Relaxed surfaces of CuIn5S8 (F-43m)

Miller indices refer to the conventional cell with roughly a = 10.7 Å. A slab's termination, or an adsorbate's site, needn't be the most stable one. Unless it was free, the lattice is the bulk crystal's, which may come from another functional.

A (100) slab (4 Cu, 20 In and 32 S atoms), relaxed in r2SCAN+rVV10 with the first 26 atoms held:
56
Lattice="7.5569 0 0 0 15.1137 0 0 0 25.027" pbc="T T F"
In 0 1.983 11.111
In 0 5.574 11.111
In 0 9.54 11.111
In 0 13.131 11.111
S 1.866 3.778 11.161
S 5.691 3.778 11.161
S 1.866 11.335 11.161
S 5.691 11.335 11.161
S 1.755 0 11.272
S 5.801 0 11.272
S 1.755 7.557 11.272
S 5.801 7.557 11.272
Cu 3.778 3.778 12.514
Cu 3.778 11.335 12.514
S 0 1.755 13.755
S 0 5.801 13.755
S 0 9.312 13.755
S 0 13.358 13.755
In 1.983 0 13.916
In 5.574 0 13.916
S 3.778 1.866 13.866
S 3.778 5.691 13.866
In 1.983 7.557 13.916
In 5.574 7.557 13.916
S 3.778 9.423 13.866
S 3.778 13.247 13.866
S 3.778 5.595 8.146
S 3.778 9.519 8.146
Cu 0 0 8.223
S 3.778 2.043 8.187
S 3.778 13.071 8.187
S 0 2.087 8.443
S 0 13.027 8.443
S 0 5.497 8.491
S 0 9.617 8.491
In 1.958 3.852 8.675
In 5.599 3.852 8.675
In 1.958 11.261 8.675
In 5.599 11.261 8.675
In 3.778 0 9.687
In 3.778 7.557 9.73
In 0 3.81 15.32
In 0 11.303 15.32
In 3.778 2.081 16.334
In 3.778 13.033 16.334
In 3.778 5.731 16.367
In 3.778 9.383 16.367
S 1.988 7.557 16.53
S 5.568 7.557 16.53
S 2.117 0 16.577
S 5.44 0 16.577
Cu 0 0 16.78
S 2 3.818 16.864
S 5.557 3.818 16.864
S 2 11.296 16.864
S 5.557 11.296 16.864

A (310) slab (7 Cu, 35 In and 56 S atoms), relaxed in r2SCAN+rVV10 with the first 48 atoms held:
98
Lattice="10.687 0 0 0 16.8977 0 0 0 28.0975" pbc="T T F"
S 6.696 3.359 11.524
S 1.241 3.499 11.454
S 1.352 11.849 11.504
In 3.941 11.912 11.472
In 9.285 3.296 11.556
S 6.585 11.709 11.574
S 9.446 5.854 12.239
In 1.402 14.321 12.275
S 3.991 14.353 12.338
In 2.672 1.69 12.359
S 3.991 5.924 12.379
In 1.402 5.956 12.443
Cu 0 10.139 12.359
S 9.446 14.423 12.479
S 6.585 8.569 13.144
S 6.696 0.02 13.194
In 9.285 0.084 13.162
S 1.352 8.428 13.214
In 3.941 8.365 13.246
S 1.241 16.778 13.264
S 4.102 10.924 13.929
In 6.746 2.493 13.965
S 9.335 2.524 14.028
In 8.015 6.759 14.049
Cu 5.344 15.208 14.049
In 6.746 11.025 14.133
S 9.335 10.994 14.069
S 4.102 2.594 14.168
S 1.241 13.638 14.834
S 1.352 5.09 14.883
In 3.941 5.153 14.852
In 9.285 13.434 14.936
S 6.696 13.498 14.904
S 6.585 4.95 14.953
S 9.446 15.993 15.619
Cu 0 3.38 15.739
In 1.402 7.562 15.655
S 3.991 7.594 15.718
In 2.672 11.828 15.739
In 1.402 16.095 15.822
S 3.991 16.063 15.759
S 9.446 7.664 15.858
S 6.585 1.809 16.524
In 9.285 10.223 16.541
In 3.941 1.606 16.625
S 1.352 1.669 16.594
S 1.241 10.019 16.643
S 6.696 10.159 16.573
S 4.115 7.483 7.043
S 8.94 7.752 7.309
In 6.421 7.781 7.668
S 1.213 10.301 7.807
S 6.786 10.235 8.159
In 9.402 10.14 8.306
Cu 5.264 11.658 8.375
S 9.383 12.736 8.602
In 2.65 8.408 8.82
S 3.722 12.964 8.913
In 1.17 12.513 9.124
S 6.578 15.37 9.527
S 1.22 6.56 9.737
S 1.42 15.101 9.744
In 9.474 7.09 9.83
S 6.879 6.738 9.938
In 4.058 15.274 10.04
Cu 10.585 16.549 9.961
S 4.028 0.908 10.302
S 9.06 1.01 10.489
In 8.007 13.567 10.576
In 6.731 9.275 10.665
S 4.088 9.374 10.706
S 9.324 9.426 10.722
In 6.5 0.732 10.835
Cu 5.76 5.337 11.225
Cu 5.796 8.159 16.869
S 9.297 4.093 17.337
S 4.073 4.178 17.311
In 6.589 12.831 17.307
S 9.134 12.58 17.441
In 6.701 4.195 17.508
In 7.998 16.846 17.6
S 4.076 12.66 17.689
In 3.95 15.274 18.143
S 6.886 6.746 18.172
S 1.207 6.912 18.314
S 1.397 15.255 18.266
In 9.46 6.373 18.362
S 6.528 15.059 18.575
In 1.337 0.868 18.972
S 3.891 0.766 19.092
In 2.62 5.025 19.286
S 9.462 0.712 19.463
S 6.727 3.131 19.836
In 9.304 3.277 19.756
S 1.151 3.17 20.219
In 6.434 5.54 20.437
S 8.946 5.71 20.816
S 4.125 6.014 20.978
